Relaxed structures from a DFT study of O at the coincidence interface of Ir(111) with Si-terminated 3C-SiC(111)

They can include metastable forms and reference structures, such as a clean host or a free molecule. Learned potentials proposed many of the starting structures, and made any amorphous part.

A periodic cell (Ir108O), relaxed in r2SCAN:
109
Lattice="11.5349 0 0 0 11.5349 0 0 0 11.5349" pbc="T T T"
Ir 3.848 0.004 0.003
Ir 7.686 0.003 0.001
Ir 5.771 1.925 0
Ir 9.61 1.924 0.003
Ir 0.002 3.851 0.002
Ir 3.888 3.891 -0.001
Ir 7.688 3.852 0
Ir 1.922 5.774 0
Ir 9.608 5.774 0
Ir 0.001 7.689 0
Ir 3.85 7.69 0.001
Ir 1.921 9.612 0.001
Ir 5.77 9.61 0.001
Ir 9.57 9.572 -0.001
O 0.961 0.963 0.963
Ir 5.771 0.003 1.923
Ir 9.61 0.005 1.921
Ir 3.849 1.923 1.921
Ir 7.687 1.925 1.923
Ir 1.921 3.85 1.922
Ir 5.77 3.852 1.924
Ir 9.57 3.891 1.924
Ir 0 5.774 1.924
Ir 3.85 5.772 1.923
Ir 7.685 5.777 1.926
Ir 1.922 7.688 1.923
Ir 5.773 7.686 1.926
Ir 9.608 7.69 1.923
Ir 0.001 9.611 1.921
Ir 3.888 9.572 1.925
Ir 7.687 9.61 1.924
Ir 11.376 2.086 2.082
Ir 2.083 11.377 2.082
Ir 0.003 0.005 3.849
Ir 1.921 1.923 3.849
Ir 3.842 3.845 3.843
Ir 7.679 3.85 3.85
Ir 5.769 5.77 3.847
Ir 9.608 5.781 3.849
Ir 3.849 7.68 3.849
Ir 7.689 7.692 3.847
Ir 5.779 9.612 3.849
Ir 9.616 9.618 3.843
Ir 3.887 0.001 3.889
Ir 7.687 0.002 3.85
Ir 5.771 1.926 3.851
Ir 9.57 1.926 3.887
Ir 11.534 3.891 3.888
Ir 1.923 5.773 3.85
Ir 0 7.689 3.851
Ir 1.924 9.573 3.888
Ir 1.922 0.004 5.772
Ir 5.774 -0.001 5.774
Ir 9.608 0.002 5.772
Ir 0 1.925 5.771
Ir 3.85 1.925 5.771
Ir 7.684 1.928 5.774
Ir 5.767 3.849 5.767
Ir 1.923 3.852 5.771
Ir 9.608 3.852 5.779
Ir 3.847 5.77 5.769
Ir 7.689 5.771 5.769
Ir 11.532 5.777 5.774
Ir 1.926 7.685 5.774
Ir 5.769 7.692 5.769
Ir 9.61 7.692 5.769
Ir 0 9.61 5.771
Ir 3.848 9.612 5.78
Ir 7.69 9.614 5.768
Ir 0 0.003 7.687
Ir 3.85 0.002 7.687
Ir 7.683 -0.001 7.684
Ir 1.922 1.926 7.687
Ir 5.774 1.928 7.685
Ir 9.608 1.925 7.688
Ir 7.69 3.85 7.69
Ir 0.001 3.852 7.687
Ir 3.849 3.85 7.679
Ir 1.926 5.777 7.684
Ir 5.768 5.771 7.689
Ir 9.612 5.77 7.69
Ir 3.847 7.693 7.69
Ir 7.69 7.691 7.689
Ir 11.532 7.687 7.685
Ir 1.923 9.61 7.686
Ir 5.768 9.614 7.69
Ir 9.609 9.612 7.679
Ir 1.92 0.004 9.61
Ir 5.771 0.003 9.608
Ir 9.57 0.002 9.57
Ir 0.002 1.924 9.61
Ir 3.886 1.925 9.57
Ir 7.687 1.925 9.608
Ir 9.615 3.845 9.615
Ir 1.923 3.89 9.571
Ir 5.779 3.852 9.61
Ir -0.001 5.774 9.608
Ir 3.848 5.782 9.61
Ir 7.69 5.77 9.612
Ir 1.923 7.69 9.608
Ir 5.769 7.692 9.611
Ir 9.61 7.681 9.609
Ir 0 9.573 9.571
Ir 3.843 9.618 9.616
Ir 7.678 9.612 9.61
Ir 2.082 2.086 11.378
Ir 11.374 11.378 11.376
Ir 5.774 5.776 11.533
Ir 7.684 7.686 11.533

A periodic cell (Ir107O), relaxed in r2SCAN:
108
Lattice="11.5349 0 0 0 11.5349 0 0 0 11.5349" pbc="T T T"
O 8.377 10.849 0.685
Ir 1.916 0.007 1.913
Ir 5.744 0.02 1.913
Ir 0.008 1.941 1.917
Ir 3.841 1.929 1.917
Ir 7.669 1.946 1.914
Ir 5.76 3.848 1.917
Ir 1.911 3.853 1.923
Ir 9.606 3.853 1.917
Ir 3.836 5.779 1.922
Ir 7.682 5.774 1.913
Ir 11.527 5.781 1.912
Ir 1.908 7.697 1.911
Ir 5.749 7.681 1.917
Ir 9.605 7.699 1.915
Ir 3.836 9.618 1.918
Ir 11.525 9.62 1.915
Ir 9.65 0.131 1.961
Ir 7.559 9.574 1.96
Ir 3.834 0.006 3.844
Ir 7.672 0.018 3.829
Ir 11.53 0.006 3.84
Ir 1.919 1.93 3.846
Ir 5.757 1.932 3.84
Ir 3.837 3.852 3.836
Ir 7.683 3.856 3.845
Ir 11.529 3.858 3.84
Ir 1.914 5.775 3.838
Ir 5.76 5.77 3.846
Ir 9.601 5.78 3.838
Ir 3.831 7.694 3.84
Ir 7.683 7.694 3.84
Ir 11.524 7.701 3.835
Ir 1.909 9.624 3.838
Ir 9.604 9.62 3.836
Ir 9.607 1.94 3.853
Ir 5.749 9.617 3.853
Ir 1.935 0.003 5.78
Ir 5.755 0.007 5.766
Ir 9.602 0.007 5.761
Ir 0 1.93 5.765
Ir 3.835 1.933 5.764
Ir 7.682 1.934 5.767
Ir 1.915 3.854 5.762
Ir 5.756 3.854 5.765
Ir 9.613 3.853 5.756
Ir 3.835 5.773 5.762
Ir 7.687 5.755 5.779
Ir 11.527 5.776 5.759
Ir 1.914 7.697 5.76
Ir 5.759 7.689 5.765
Ir 9.601 7.697 5.754
Ir 3.836 9.612 5.756
Ir 7.682 9.622 5.761
Ir 11.527 9.624 5.755
Ir 3.85 0.004 7.695
Ir 7.681 0.008 7.706
Ir 11.533 0.006 7.679
Ir 1.918 1.933 7.681
Ir 5.765 1.924 7.691
Ir 9.607 1.929 7.686
Ir 3.844 3.844 7.689
Ir 7.686 3.84 7.695
Ir 11.525 3.852 7.683
Ir 1.917 5.773 7.681
Ir 5.757 5.77 7.681
Ir 9.611 5.779 7.682
Ir 3.838 7.7 7.683
Ir 7.683 7.692 7.679
Ir 11.53 7.694 7.677
Ir 1.911 9.613 7.681
Ir 5.76 9.616 7.686
Ir 9.607 9.617 7.681
Ir 1.921 0.007 9.601
Ir 5.791 0.002 9.636
Ir 9.602 0.019 9.589
Ir 3.845 1.924 9.61
Ir 7.687 1.898 9.636
Ir 11.529 1.932 9.602
Ir 5.764 3.844 9.61
Ir 9.607 3.848 9.607
Ir 1.919 3.854 9.602
Ir 0 5.77 9.605
Ir 3.835 5.77 9.602
Ir 7.681 5.768 9.601
Ir 1.919 7.689 9.605
Ir 5.757 7.695 9.603
Ir 9.607 7.681 9.594
Ir 0.007 9.617 9.595
Ir 3.84 9.617 9.606
Ir 7.669 9.623 9.59
Ir 9.651 9.572 11.404
Ir 3.861 0.009 11.526
Ir 11.517 0.018 11.517
Ir 1.921 1.934 11.529
Ir 5.792 1.897 11.533
Ir 9.603 1.946 11.516
Ir 3.851 3.839 11.531
Ir 7.68 3.827 11.527
Ir 11.533 3.856 11.529
Ir 1.934 5.755 11.532
Ir 5.755 5.768 11.528
Ir 9.601 5.773 11.527
Ir 3.834 7.692 11.528
Ir 7.671 7.707 11.516
Ir 11.529 7.695 11.528
Ir 1.916 9.622 11.528
Ir 5.745 9.624 11.516

A periodic cell (C36Ir71OSi36), relaxed in r2SCAN with the first 30 atoms held:
144
Lattice="8.1561 4.7089 0 -8.1561 4.7089 0 0 0 23.4848" pbc="T T T"
Si -2.705 1.571 20.454
Si -0.006 3.128 20.454
Si -2.704 4.687 20.454
Si 2.733 4.686 20.454
Si -5.423 6.28 20.454
Si 0.014 6.28 20.454
Si -2.725 7.837 20.454
Si 2.712 7.837 20.454
Si 0.015 9.395 20.454
C -1.805 3.129 20.968
C 3.632 3.129 20.968
C 0.914 7.838 20.968
C 0.914 1.559 21.086
C -4.524 4.698 21.055
C 0.914 4.698 21.055
C 6.351 4.698 21.055
C -1.805 6.268 21.086
C 3.632 6.268 21.086
Ir -0.452 0.756 23.014
Ir -4.537 3.143 23.014
Ir 0.901 3.143 23.014
Ir -5.864 5.487 23.014
Ir -3.17 5.465 23.014
Ir -0.427 5.487 23.014
Ir 2.267 5.465 23.014
Ir 5.011 5.487 23.014
Ir -1.818 7.852 23.014
Ir -1.805 3.129 23.057
Ir 3.632 3.129 23.057
Ir 0.914 7.838 23.057
Ir -3.186 2.335 1.744
Ir -0.448 2.341 1.747
Ir 2.255 2.335 1.744
Ir -7.26 4.71 1.744
Ir -4.536 4.697 1.679
Ir -1.823 4.709 1.744
Ir 0.901 4.699 1.679
Ir 3.615 4.71 1.746
Ir 6.338 4.698 1.678
Ir -3.166 7.05 1.746
Ir -0.465 7.045 1.743
Ir 2.271 7.049 1.745
Ir -1.826 1.557 3.932
Ir -5.903 3.918 3.932
Ir -3.191 3.914 3.935
Ir -0.467 3.918 3.938
Ir 2.247 3.914 3.936
Ir 4.968 3.914 3.936
Ir -4.542 6.264 3.949
Ir 0.893 6.263 3.933
Ir -0.473 8.628 3.942
Ir 0.892 1.561 3.964
Ir -1.828 6.267 3.966
Ir 3.604 6.265 3.976
Ir -0.484 0.774 6.152
Ir -4.54 3.136 6.153
Ir -1.834 3.131 6.192
Ir 0.887 3.136 6.164
Ir 3.602 3.134 6.202
Ir -5.922 5.476 6.16
Ir -3.194 5.485 6.174
Ir -0.481 5.474 6.164
Ir 2.239 5.487 6.164
Ir 4.967 5.476 6.156
Ir -1.829 7.832 6.154
Ir 0.887 7.821 6.175
Ir -3.204 2.363 8.393
Ir -0.486 2.352 8.375
Ir 2.203 2.357 8.389
Ir -7.286 4.7 8.354
Ir -4.571 4.714 8.367
Ir -1.821 4.69 8.426
Ir 0.852 4.704 8.387
Ir 3.578 4.705 8.401
Ir 6.306 4.69 8.353
Ir -3.209 7.045 8.39
Ir -0.503 7.043 8.393
Ir 2.244 7.046 8.367
Ir 0.794 1.498 10.522
Ir -1.929 1.533 10.556
Ir -5.908 3.895 10.601
Ir 4.966 3.878 10.607
Ir -3.19 3.956 10.572
Ir 2.252 4.02 10.629
Ir -4.625 6.268 10.603
Ir -1.854 6.277 10.585
Ir 0.811 6.31 10.569
Ir 3.576 6.288 10.573
Ir -0.466 8.669 10.599
O 0.433 3.302 11.392
Si -2.697 4.645 12.843
Si -2.584 1.567 12.861
Si -5.421 3.205 12.879
Si 5.448 3.211 12.881
Si 2.749 4.657 12.907
Si -5.307 6.263 12.91
Si 0.118 6.273 12.873
Si 0.017 9.354 12.898
Si 0.119 3.161 13.028
C -1.766 6.28 13.399
C 3.688 6.286 13.42
C 0.986 1.539 13.51
C -1.708 3.144 13.531
C 3.677 3.137 13.598
C -4.463 4.695 13.593
C 0.969 4.719 13.618
C 6.393 4.712 13.593
C 0.956 7.839 13.587
Si 0.963 1.544 15.431
Si -1.756 3.135 15.424
Si -1.774 6.273 15.385
Si 3.672 6.276 15.394
Si 0.95 7.84 15.448
Si 3.667 3.134 15.455
Si -4.482 4.697 15.45
Si 0.957 4.715 15.47
Si 6.385 4.705 15.45
C -3.571 3.122 16.037
C -0.871 4.711 16.042
C 4.565 4.71 16.05
C -3.576 6.273 16.047
C -0.87 7.833 16.043
C -0.857 1.566 16.051
C 1.853 3.126 16.063
C -6.298 4.694 16.066
C 1.867 6.28 16.057
Si -0.875 1.563 17.939
Si -3.592 3.123 17.935
Si 1.84 3.126 17.946
Si -6.315 4.698 17.947
Si -0.884 4.705 17.936
Si 4.554 4.706 17.94
Si -3.591 6.271 17.938
Si 1.849 6.274 17.944
Si -0.881 7.833 17.936
C -5.396 3.129 18.557
C 0.034 3.132 18.554
C -8.136 4.707 18.552
C -2.699 4.707 18.552
C 2.739 4.709 18.557
C -5.415 6.26 18.555
C 0.022 6.261 18.551
C 5.459 6.26 18.555
C -2.685 7.84 18.552

A periodic cell (C36Ir72OSi36), relaxed in r2SCAN with the first 30 atoms held:
145
Lattice="8.1561 4.7089 0 -8.1561 4.7089 0 0 0 23.4848" pbc="T T T"
Si -2.705 1.571 20.454
Si -0.006 3.128 20.454
Si -2.704 4.687 20.454
Si 2.733 4.686 20.454
Si -5.423 6.28 20.454
Si 0.014 6.28 20.454
Si -2.725 7.837 20.454
Si 2.712 7.837 20.454
Si 0.015 9.395 20.454
C -1.805 3.129 20.968
C 3.632 3.129 20.968
C 0.914 7.838 20.968
C 0.914 1.559 21.086
C -4.524 4.698 21.055
C 0.914 4.698 21.055
C 6.351 4.698 21.055
C -1.805 6.268 21.086
C 3.632 6.268 21.086
Ir -0.452 0.756 23.014
Ir -4.537 3.143 23.014
Ir 0.901 3.143 23.014
Ir -5.864 5.487 23.014
Ir -3.17 5.465 23.014
Ir -0.427 5.487 23.014
Ir 2.267 5.465 23.014
Ir 5.011 5.487 23.014
Ir -1.818 7.852 23.014
Ir -1.805 3.129 23.057
Ir 3.632 3.129 23.057
Ir 0.914 7.838 23.057
Ir -3.178 2.349 1.74
Ir 2.258 2.349 1.74
Ir -0.442 2.356 1.742
Ir -7.256 4.724 1.74
Ir -4.532 4.71 1.674
Ir -1.819 4.725 1.74
Ir 0.905 4.712 1.677
Ir 3.619 4.725 1.738
Ir 6.342 4.708 1.675
Ir -3.162 7.064 1.742
Ir -0.46 7.058 1.739
Ir 2.277 7.065 1.741
Ir -1.817 1.584 3.93
Ir -5.897 3.946 3.929
Ir -3.186 3.944 3.927
Ir -0.458 3.945 3.929
Ir 2.255 3.942 3.928
Ir 4.982 3.947 3.926
Ir -4.538 6.294 3.93
Ir 0.902 6.291 3.928
Ir -0.463 8.65 3.93
Ir 0.899 1.586 3.963
Ir -1.821 6.296 3.958
Ir 3.619 6.298 3.958
Ir 0.904 3.174 6.149
Ir -3.2 5.535 6.147
Ir -0.469 5.52 6.146
Ir 2.248 5.535 6.145
Ir 4.967 5.516 6.148
Ir -1.816 7.883 6.149
Ir -0.474 0.817 6.151
Ir -4.538 3.173 6.151
Ir -1.833 3.173 6.172
Ir 3.618 3.171 6.176
Ir -5.908 5.515 6.156
Ir 0.894 7.876 6.18
Ir -0.485 2.395 8.344
Ir -1.847 4.769 8.342
Ir -3.2 2.399 8.367
Ir 2.243 2.397 8.372
Ir 6.326 4.747 8.368
Ir -7.262 4.765 8.394
Ir -4.555 4.751 8.374
Ir 0.895 4.761 8.352
Ir 3.61 4.757 8.363
Ir -3.192 7.103 8.377
Ir -0.481 7.112 8.368
Ir 2.249 7.106 8.376
Ir 0.861 1.664 10.505
Ir -0.483 3.991 10.513
Ir -1.893 1.609 10.573
Ir -5.884 3.92 10.622
Ir 4.986 3.933 10.605
Ir -3.165 4.017 10.601
Ir 2.279 4.019 10.573
Ir -4.612 6.309 10.622
Ir -1.843 6.338 10.553
Ir 0.834 6.325 10.599
Ir 3.602 6.331 10.562
Ir -0.432 8.73 10.62
O 0.585 2.127 12.555
Si -0.227 3.538 12.772
Si -2.586 1.511 12.876
Si 5.424 3.167 12.873
Si -2.75 4.598 12.898
Si 2.702 4.568 12.877
Si -5.216 6.108 12.937
Si 0.114 6.248 12.897
Si 2.735 7.826 12.889
Si 0.038 9.143 12.938
C -1.786 6.235 13.417
C 3.676 6.193 13.42
C 1.123 1.196 13.521
C -1.815 3.118 13.612
C 3.647 3.061 13.596
C -4.447 4.583 13.646
C 0.929 4.7 13.617
C 6.403 4.651 13.601
C 0.975 7.713 13.639
Si 0.948 1.501 15.427
Si -1.787 6.238 15.397
Si 3.66 6.221 15.4
Si -1.782 3.098 15.462
Si 3.652 3.086 15.454
Si -4.488 4.639 15.486
Si 0.929 4.663 15.467
Si 6.378 4.661 15.459
Si 0.947 7.777 15.481
C -0.868 1.529 16.053
C -3.591 3.069 16.073
C 1.836 3.085 16.054
C -6.311 4.649 16.073
C -0.888 4.676 16.056
C 4.557 4.662 16.053
C -3.59 6.232 16.057
C 1.859 6.221 16.072
C -0.877 7.793 16.057
Si -0.88 1.539 17.943
Si 1.831 3.101 17.943
Si -0.892 4.683 17.945
Si 4.549 4.677 17.942
Si -3.599 6.247 17.944
Si -0.887 7.809 17.945
Si -3.603 3.093 17.953
Si -6.323 4.673 17.954
Si 1.844 6.241 17.952
C 0.027 3.112 18.555
C -2.706 4.685 18.557
C 2.735 4.682 18.559
C -5.423 6.239 18.557
C 0.016 6.24 18.558
C 5.455 6.234 18.56
C -2.69 7.818 18.556
C 2.75 7.814 18.564
C 0.014 9.395 18.556

A periodic cell (C36Ir72OSi36), relaxed in r2SCAN with the first 30 atoms held:
145
Lattice="8.1561 4.7089 0 -8.1561 4.7089 0 0 0 23.4848" pbc="T T T"
Si -2.705 1.571 20.454
Si -0.006 3.128 20.454
Si -2.704 4.687 20.454
Si 2.733 4.686 20.454
Si -5.423 6.28 20.454
Si 0.014 6.28 20.454
Si -2.725 7.837 20.454
Si 2.712 7.837 20.454
Si 0.015 9.395 20.454
C -1.805 3.129 20.968
C 3.632 3.129 20.968
C 0.914 7.838 20.968
C 0.914 1.559 21.086
C -4.524 4.698 21.055
C 0.914 4.698 21.055
C 6.351 4.698 21.055
C -1.805 6.268 21.086
C 3.632 6.268 21.086
Ir -0.452 0.756 23.014
Ir -4.537 3.143 23.014
Ir 0.901 3.143 23.014
Ir -5.864 5.487 23.014
Ir -3.17 5.465 23.014
Ir -0.427 5.487 23.014
Ir 2.267 5.465 23.014
Ir 5.011 5.487 23.014
Ir -1.818 7.852 23.014
Ir -1.805 3.129 23.057
Ir 3.632 3.129 23.057
Ir 0.914 7.838 23.057
Ir -3.189 2.337 1.734
Ir -0.452 2.345 1.736
Ir 2.249 2.339 1.731
Ir -7.265 4.714 1.735
Ir -4.542 4.699 1.672
Ir -1.828 4.713 1.734
Ir 0.896 4.701 1.672
Ir 3.607 4.713 1.735
Ir 6.334 4.703 1.673
Ir -0.472 7.048 1.734
Ir -3.172 7.053 1.739
Ir 2.268 7.055 1.735
Ir -1.836 1.558 3.921
Ir -5.917 3.923 3.925
Ir -3.203 3.921 3.917
Ir -0.477 3.926 3.921
Ir 2.236 3.919 3.924
Ir 4.962 3.923 3.917
Ir -4.554 6.273 3.919
Ir 0.873 6.277 3.912
Ir -0.482 8.631 3.921
Ir 0.879 1.567 3.95
Ir -1.84 6.274 3.953
Ir 3.598 6.276 3.951
Ir -0.496 0.786 6.149
Ir -4.563 3.143 6.136
Ir -1.852 3.122 6.143
Ir 0.872 3.14 6.137
Ir -5.93 5.489 6.137
Ir -3.221 5.494 6.139
Ir -0.5 5.483 6.142
Ir 2.2 5.51 6.121
Ir 4.934 5.487 6.135
Ir -1.842 7.851 6.137
Ir 3.577 3.146 6.162
Ir 0.866 7.856 6.175
Ir 2.2 2.36 8.349
Ir -4.594 4.71 8.348
Ir -1.863 4.699 8.334
Ir 3.548 4.734 8.317
Ir 6.291 4.709 8.34
Ir -3.221 7.058 8.332
Ir -3.228 2.369 8.35
Ir -0.512 2.355 8.353
Ir -7.301 4.715 8.387
Ir 0.849 4.717 8.351
Ir -0.525 7.071 8.37
Ir 2.2 7.064 8.353
Ir 4.772 4.01 10.431
Ir 0.842 1.618 10.538
Ir -1.894 6.124 10.499
Ir 3.56 6.304 10.525
Ir -1.926 1.573 10.594
Ir -5.907 3.874 10.608
Ir -3.223 3.948 10.587
Ir -0.475 3.897 10.597
Ir 2.213 3.967 10.605
Ir -4.64 6.289 10.567
Ir 0.781 6.288 10.608
Ir -0.375 8.75 10.647
O -2.01 7.844 11.606
Si -2.574 1.548 12.905
Si -5.397 3.191 12.886
Si 0.044 3.194 12.881
Si -2.669 4.636 12.908
Si 2.773 4.627 12.879
Si 0.158 6.243 12.941
Si -5.271 6.258 12.878
Si 0.079 9.364 12.939
Si -2.551 7.825 13.205
C 1.003 1.571 13.443
C 3.699 6.261 13.432
C -1.734 3.118 13.598
C 3.757 3.121 13.58
C -4.454 4.694 13.6
C 1.001 4.677 13.614
C -1.695 6.203 13.598
C 0.988 7.831 13.616
C 6.448 4.713 13.663
Si 0.976 1.56 15.41
Si 3.683 6.264 15.401
Si -1.747 3.122 15.462
Si 3.698 3.121 15.465
Si -4.469 4.693 15.46
Si 0.976 4.686 15.471
Si 6.423 4.712 15.51
Si -1.728 6.224 15.486
Si 0.97 7.831 15.471
C -0.828 1.568 16.078
C -3.568 3.115 16.055
C 1.884 3.114 16.059
C -6.289 4.701 16.06
C -0.835 4.672 16.098
C 4.587 4.702 16.064
C -3.558 6.259 16.077
C 1.88 6.262 16.062
C -0.843 7.824 16.088
Si -3.588 3.119 17.944
Si 1.857 3.118 17.95
Si -6.308 4.7 17.947
Si 1.858 6.265 17.948
Si -0.856 1.562 17.958
Si -0.863 4.687 17.967
Si 4.566 4.7 17.95
Si -3.583 6.264 17.956
Si -0.864 7.83 17.962
C -5.393 3.126 18.557
C 0.054 3.123 18.57
C -8.124 4.705 18.564
C -2.688 4.7 18.561
C 2.749 4.703 18.559
C -5.406 6.255 18.562
C 0.033 6.253 18.564
C 5.47 6.258 18.558
C -2.674 7.836 18.562

A periodic cell (C36Ir71OSi36), relaxed in r2SCAN with the first 30 atoms held:
144
Lattice="8.1561 4.7089 0 -8.1561 4.7089 0 0 0 23.4848" pbc="T T T"
Si -2.705 1.571 20.454
Si -0.006 3.128 20.454
Si -2.704 4.687 20.454
Si 2.733 4.686 20.454
Si -5.423 6.28 20.454
Si 0.014 6.28 20.454
Si -2.725 7.837 20.454
Si 2.712 7.837 20.454
Si 0.015 9.395 20.454
C -1.805 3.129 20.968
C 3.632 3.129 20.968
C 0.914 7.838 20.968
C 0.914 1.559 21.086
C -4.524 4.698 21.055
C 0.914 4.698 21.055
C 6.351 4.698 21.055
C -1.805 6.268 21.086
C 3.632 6.268 21.086
Ir -0.452 0.756 23.014
Ir -4.537 3.143 23.014
Ir 0.901 3.143 23.014
Ir -5.864 5.487 23.014
Ir -3.17 5.465 23.014
Ir -0.427 5.487 23.014
Ir 2.267 5.465 23.014
Ir 5.011 5.487 23.014
Ir -1.818 7.852 23.014
Ir -1.805 3.129 23.057
Ir 3.632 3.129 23.057
Ir 0.914 7.838 23.057
Ir -3.187 2.345 1.739
Ir -0.453 2.35 1.747
Ir 2.246 2.344 1.741
Ir -7.266 4.721 1.742
Ir -4.54 4.705 1.677
Ir -1.828 4.719 1.74
Ir 0.896 4.707 1.676
Ir 3.609 4.72 1.742
Ir 6.334 4.703 1.677
Ir -3.17 7.061 1.742
Ir -0.467 7.051 1.742
Ir 2.266 7.059 1.744
Ir -1.834 1.576 3.927
Ir -5.912 3.939 3.927
Ir -3.194 3.929 3.945
Ir -0.473 3.938 3.927
Ir 2.237 3.936 3.929
Ir 4.953 3.933 3.946
Ir -4.56 6.288 3.919
Ir -0.482 8.642 3.928
Ir 0.881 1.578 3.969
Ir -1.837 6.289 3.96
Ir 0.885 6.294 3.953
Ir 3.598 6.287 3.959
Ir -4.571 3.158 6.149
Ir -3.233 5.535 6.136
Ir -0.5 5.498 6.149
Ir 4.951 5.512 6.149
Ir -1.831 7.871 6.149
Ir -0.498 0.811 6.16
Ir -1.859 3.162 6.171
Ir 0.881 3.153 6.155
Ir 3.589 3.164 6.185
Ir -5.933 5.505 6.157
Ir 2.225 5.511 6.167
Ir 0.871 7.872 6.189
Ir -1.884 4.748 8.326
Ir -3.24 2.383 8.364
Ir -0.492 2.366 8.374
Ir 2.193 2.363 8.4
Ir -4.609 4.744 8.374
Ir 0.854 4.717 8.359
Ir 3.571 4.728 8.399
Ir 6.311 4.734 8.38
Ir -7.301 4.768 8.415
Ir -3.23 7.096 8.368
Ir -0.502 7.096 8.373
Ir 2.212 7.078 8.382
Ir -0.648 3.979 10.444
Ir -1.945 1.586 10.549
Ir -5.906 3.901 10.59
Ir 4.966 3.909 10.607
Ir -3.205 4.012 10.599
Ir 2.313 3.978 10.623
Ir -4.645 6.28 10.57
Ir -1.873 6.32 10.553
Ir 0.794 6.314 10.599
Ir 3.557 6.314 10.575
Ir -0.456 8.743 10.582
O 0.699 2.977 11.476
Si -2.559 1.516 12.874
Si -5.409 3.168 12.881
Si 5.467 3.165 12.882
Si -2.671 4.597 12.886
Si 2.778 4.613 12.913
Si -5.306 6.201 12.894
Si 0.138 6.225 12.905
Si 0.049 9.317 12.879
Si 0.18 3.062 13.072
C -1.746 6.233 13.422
C 3.709 6.246 13.42
C -1.676 3.088 13.55
C 1.014 1.453 13.555
C 3.692 3.085 13.592
C -4.444 4.651 13.603
C 0.994 4.662 13.623
C 6.415 4.662 13.593
C 0.973 7.795 13.596
Si 0.983 1.493 15.448
Si -1.736 3.096 15.439
Si -1.76 6.243 15.396
Si 3.686 6.244 15.396
Si 3.68 3.097 15.452
Si -4.468 4.664 15.459
Si 0.975 4.677 15.476
Si 6.401 4.67 15.451
Si 0.965 7.807 15.455
C -3.556 3.091 16.043
C -0.855 4.68 16.049
C 4.577 4.678 16.048
C -0.841 1.529 16.062
C 1.868 3.089 16.068
C -6.28 4.653 16.085
C -3.564 6.242 16.054
C 1.881 6.247 16.061
C -0.856 7.803 16.051
Si -0.866 1.542 17.945
Si -3.582 3.104 17.939
Si 1.85 3.106 17.948
Si -0.874 4.687 17.94
Si 4.562 4.687 17.939
Si -3.584 6.253 17.941
Si 1.858 6.254 17.946
Si -0.873 7.816 17.94
Si -6.304 4.675 17.956
C -5.387 3.11 18.563
C 0.042 3.115 18.557
C -2.691 4.692 18.554
C 2.746 4.692 18.559
C -5.408 6.242 18.561
C 0.029 6.245 18.555
C 5.466 6.243 18.557
C -2.678 7.825 18.555
C 0.028 9.398 18.558
